Relaxed structures: P63/mmc Mg(10-10) on I4/mmm Nd2O2Te(103)

9 cells of Mg(10-10) on 4 of Nd2O2Te(103), with [1-21-6] along [33-1]; the film is strained by −1.0% and −2.4% in the plane and +1.1% along its normal. The learned potential PET-MAD placed the film on the substrate, for up to three pairs of terminations. DFT then relaxed up to 6 Å on each side of the interface, with the rest of the substrate held and the rest of the film rigid, and the same atoms of each slab alone.

The interface (Mg90Nd56O56Te28), relaxed in r2SCAN+rVV10:
230
Lattice="-6.0684 8.8423 0 -10.114 -8.8423 0 0 0 48" pbc="T T F"
O -12.135 -4.859 7.28
O -8.089 -4.859 7.28
O -10.112 3.983 7.28
O -6.066 3.983 7.28
Nd -10.118 -3.977 8.001
Nd -6.072 -3.977 8.001
Te -12.142 -1.057 7.977
Te -8.097 -1.057 7.977
Te -4.051 -1.057 7.977
Nd -14.161 1.726 7.994
Nd -10.115 1.726 7.994
Nd -6.07 1.726 7.994
Nd -2.024 1.726 7.994
Nd -8.095 4.866 8.001
Nd -4.05 4.866 8.001
Te -6.074 7.786 7.977
O -10.114 -6.2 8.756
O -12.137 2.642 8.756
O -8.091 2.642 8.756
O -4.046 2.642 8.756
O -14.159 1.303 10.268
O -10.113 1.303 10.268
O -6.067 1.303 10.268
O -2.022 1.303 10.268
Nd -14.161 -0.994 10.896
Nd -10.116 -0.994 10.896
Nd -6.07 -0.994 10.896
Nd -2.024 -0.994 10.896
Te -12.136 -3.827 10.963
Te -8.091 -3.827 10.963
Te -10.113 5.015 10.963
Te -6.068 5.015 10.963
Nd -10.114 -6.673 11.117
Nd -12.137 2.17 11.117
Nd -8.091 2.169 11.117
Nd -4.046 2.169 11.117
O -12.137 -0.091 11.752
O -8.091 -0.091 11.752
O -4.046 -0.091 11.752
O -6.068 8.751 11.752
O -14.16 -1.464 13.271
O -10.114 -1.464 13.271
O -6.068 -1.464 13.271
O -2.023 -1.464 13.271
Nd -10.114 -3.699 13.943
Nd -6.068 -3.699 13.943
Nd -8.091 5.143 13.943
Nd -4.046 5.143 13.943
Te -8.091 -6.579 14.007
Te -10.114 2.263 14.007
Te -6.068 2.263 14.007
Te -2.023 2.264 14.007
Nd -12.137 -0.616 14.071
Nd -8.091 -0.616 14.071
Nd -4.046 -0.616 14.071
Nd -6.068 8.226 14.071
O -12.137 -2.852 14.742
O -8.091 -2.852 14.742
O -4.046 -2.852 14.742
O -6.068 5.99 14.742
O -10.114 -4.24 16.214
O -6.068 -4.24 16.214
O -8.091 4.602 16.214
O -4.046 4.602 16.214
Nd -10.114 -6.476 16.885
Te -14.16 -0.513 16.949
Te -10.114 -0.513 16.949
Te -6.068 -0.513 16.949
Te -2.023 -0.513 16.949
Nd -12.137 2.367 16.885
Nd -8.091 2.367 16.885
Nd -4.046 2.367 16.885
Nd -12.137 -3.393 17.013
Nd -8.091 -3.393 17.013
Nd -4.046 -3.393 17.013
Nd -6.068 5.45 17.013
O -12.137 -5.628 17.685
O -8.091 -5.628 17.685
O -10.114 3.214 17.685
O -6.068 3.214 17.685
O -10.114 -7.016 19.156
O -12.137 1.826 19.156
O -8.091 1.826 19.156
O -4.046 1.826 19.156
Nd -12.137 -0.41 19.828
Nd -8.091 -0.41 19.828
Nd -4.046 -0.41 19.828
Nd -6.068 8.432 19.828
Te -10.114 -3.289 19.892
Te -6.068 -3.289 19.892
Te -8.091 5.553 19.892
Te -4.046 5.553 19.892
Nd -8.091 -6.169 19.956
Nd -10.114 2.673 19.956
Nd -6.068 2.673 19.956
Nd -2.023 2.673 19.956
O -14.16 0.438 20.628
O -10.114 0.438 20.628
O -6.068 0.438 20.628
O -2.023 0.438 20.628
O -12.128 -0.987 22.092
O -8.091 -0.944 22.099
O -4.051 -0.936 22.099
O -6.07 7.859 22.074
Te -10.089 -6.045 22.836
Nd -12.11 -3.219 22.787
Nd -8.078 -3.172 22.766
Nd -4.064 -3.16 22.774
Nd -6.09 5.635 22.789
Nd -14.167 -0.152 22.9
Nd -10.122 -0.126 22.924
Nd -6.065 -0.059 22.922
Nd -2.008 -0.077 22.903
Te -12.123 2.755 22.865
Te -8.109 2.807 22.91
Te -4.03 2.799 22.858
O -14.154 -2.397 23.547
O -10.092 -2.371 23.593
O -6.077 -2.311 23.578
O -8.11 6.519 23.552
O -12.092 -3.788 25.104
O -8.051 -3.749 25.057
O -6.131 5.135 25.113
O -10.147 5.172 25.071
Nd -8.008 -6.028 25.59
Te -16.148 0.016 25.655
Te -8.077 0.061 25.704
Te -4.085 0.063 25.733
Nd -10.129 2.924 25.74
Nd -14.159 -2.879 25.807
Te -12.056 -0.09 25.815
Nd -2.001 2.844 25.789
Nd -8.124 6.138 25.826
Nd -10.071 -2.968 25.867
Nd -6.076 -2.804 25.856
Nd -6.199 2.993 25.971
O -6.075 -5.116 26.53
O -4.06 3.709 26.517
O -9.967 -5.274 26.557
O -8.282 3.916 26.693
Mg -9.508 -5.843 28.47
Mg -6.17 -5.131 28.52
Mg -4.748 0.554 28.543
Mg -4.045 3.725 28.529
Mg -7.798 -0.164 28.554
Mg -8.967 4.401 28.584
Mg -10.86 -0.94 28.654
Mg -6.273 5.719 28.985
Mg -13.647 -2.017 29.083
Mg -1.987 1.646 29.078
Mg -8.506 -3.044 29.506
Mg -15.894 -0.131 29.513
Mg -11.485 -3.971 29.648
Mg -5.511 -2.269 29.563
Mg -2.586 -1.367 29.595
Mg -13.09 0.974 29.559
Mg -10.003 1.796 29.687
Mg -6.754 2.653 29.701
Mg -7.674 -5.5 31.393
Mg -10.791 4.235 31.432
Mg -10.552 -6.523 31.506
Mg -9.241 -0.652 31.451
Mg -6.325 0.21 31.462
Mg -3.5 1.27 31.515
Mg -7.868 5.15 31.526
Mg -12.146 -1.551 31.576
Mg -4.976 6.228 31.643
Mg -12.844 -4.598 32.395
Mg -9.913 -3.583 32.423
Mg -6.992 -2.648 32.425
Mg -4.064 -1.692 32.428
Mg -1.173 -0.649 32.387
Mg -14.421 0.362 32.427
Mg -11.5 1.353 32.429
Mg -8.546 2.254 32.431
Mg -5.635 3.249 32.495
Mg -9.129 -6.068 34.271
Mg -6.207 -5.085 34.271
Mg -13.624 -2.138 34.271
Mg -10.702 -1.155 34.271
Mg -7.78 -0.173 34.271
Mg -4.859 0.809 34.271
Mg -1.937 1.792 34.271
Mg -9.354 4.739 34.271
Mg -6.432 5.722 34.271
Mg -11.376 -4.103 35.214
Mg -8.454 -3.121 35.214
Mg -5.533 -2.138 35.214
Mg -2.611 -1.156 35.214
Mg -15.871 -0.173 35.214
Mg -12.95 0.809 35.214
Mg -10.028 1.792 35.214
Mg -7.106 2.774 35.214
Mg -4.184 3.757 35.214
Mg -10.593 -6.56 37.047
Mg -7.671 -5.577 37.047
Mg -12.166 -1.647 37.047
Mg -9.244 -0.665 37.047
Mg -6.323 0.318 37.047
Mg -3.401 1.3 37.047
Mg -10.818 4.247 37.047
Mg -7.896 5.23 37.047
Mg -4.974 6.213 37.047
Mg -12.841 -4.596 37.954
Mg -9.919 -3.614 37.954
Mg -6.997 -2.631 37.954
Mg -4.075 -1.649 37.954
Mg -1.153 -0.666 37.954
Mg -14.414 0.316 37.954
Mg -11.492 1.299 37.954
Mg -8.57 2.281 37.954
Mg -5.648 3.264 37.954
Mg -9.134 -6.072 39.85
Mg -6.213 -5.089 39.85
Mg -13.63 -2.142 39.85
Mg -10.708 -1.159 39.85
Mg -7.786 -0.177 39.85
Mg -4.864 0.806 39.85
Mg -1.942 1.788 39.85
Mg -9.359 4.736 39.85
Mg -6.437 5.718 39.85
Mg -11.381 -4.106 40.678
Mg -8.459 -3.123 40.678
Mg -5.538 -2.141 40.678
Mg -2.616 -1.158 40.678
Mg -15.876 -0.176 40.678
Mg -12.954 0.807 40.678
Mg -10.033 1.789 40.678
Mg -7.111 2.772 40.678
Mg -4.189 3.754 40.678

The strained slab of P63/mmc Mg(10-10) alone (Mg90), relaxed in r2SCAN+rVV10:
90
Lattice="-6.0684 8.8423 0 -10.114 -8.8423 0 0 0 25.6" pbc="T T F"
Mg -9.121 -6.051 6.865
Mg -6.199 -5.069 6.865
Mg -13.616 -2.122 6.865
Mg -10.694 -1.139 6.865
Mg -7.773 -0.157 6.865
Mg -4.851 0.826 6.865
Mg -1.929 1.808 6.865
Mg -9.346 4.756 6.865
Mg -6.424 5.738 6.865
Mg -11.369 -4.088 7.692
Mg -8.447 -3.105 7.692
Mg -5.525 -2.123 7.692
Mg -2.603 -1.14 7.692
Mg -15.864 -0.158 7.692
Mg -12.942 0.825 7.692
Mg -10.02 1.807 7.692
Mg -7.098 2.79 7.692
Mg -4.177 3.772 7.692
Mg -10.582 -6.543 9.588
Mg -7.66 -5.561 9.588
Mg -12.155 -1.631 9.588
Mg -9.233 -0.648 9.588
Mg -6.311 0.334 9.588
Mg -3.39 1.316 9.588
Mg -10.807 4.264 9.588
Mg -7.885 5.246 9.588
Mg -4.963 6.229 9.588
Mg -12.829 -4.577 10.496
Mg -9.908 -3.595 10.496
Mg -6.986 -2.612 10.496
Mg -4.064 -1.63 10.496
Mg -1.142 -0.647 10.496
Mg -14.403 0.335 10.496
Mg -11.481 1.317 10.496
Mg -8.559 2.3 10.496
Mg -5.637 3.283 10.496
Mg -9.121 -6.051 12.328
Mg -6.199 -5.069 12.328
Mg -13.616 -2.121 12.328
Mg -10.695 -1.139 12.328
Mg -7.773 -0.156 12.328
Mg -4.851 0.826 12.328
Mg -1.929 1.809 12.328
Mg -9.346 4.756 12.328
Mg -6.424 5.739 12.328
Mg -11.369 -4.086 13.271
Mg -8.447 -3.104 13.271
Mg -5.525 -2.121 13.271
Mg -2.603 -1.139 13.271
Mg -15.864 -0.156 13.271
Mg -12.942 0.826 13.271
Mg -10.02 1.809 13.271
Mg -7.098 2.791 13.271
Mg -4.176 3.774 13.271
Mg -10.585 -6.543 15.104
Mg -7.663 -5.561 15.104
Mg -12.159 -1.631 15.104
Mg -9.237 -0.648 15.104
Mg -6.315 0.334 15.104
Mg -3.393 1.317 15.104
Mg -10.81 4.264 15.104
Mg -7.888 5.247 15.104
Mg -4.966 6.229 15.104
Mg -12.833 -4.579 16.011
Mg -9.911 -3.597 16.011
Mg -6.989 -2.614 16.011
Mg -4.067 -1.632 16.011
Mg -1.146 -0.649 16.011
Mg -14.406 0.333 16.011
Mg -11.484 1.316 16.011
Mg -8.562 2.298 16.011
Mg -5.641 3.28 16.011
Mg -9.127 -6.055 17.907
Mg -6.205 -5.072 17.907
Mg -13.622 -2.125 17.907
Mg -10.7 -1.142 17.907
Mg -7.778 -0.16 17.907
Mg -4.856 0.822 17.907
Mg -1.935 1.805 17.907
Mg -9.352 4.752 17.907
Mg -6.43 5.735 17.907
Mg -11.373 -4.089 18.735
Mg -8.452 -3.107 18.735
Mg -5.53 -2.124 18.735
Mg -2.608 -1.142 18.735
Mg -15.869 -0.159 18.735
Mg -12.947 0.823 18.735
Mg -10.025 1.806 18.735
Mg -7.103 2.788 18.735
Mg -4.181 3.771 18.735
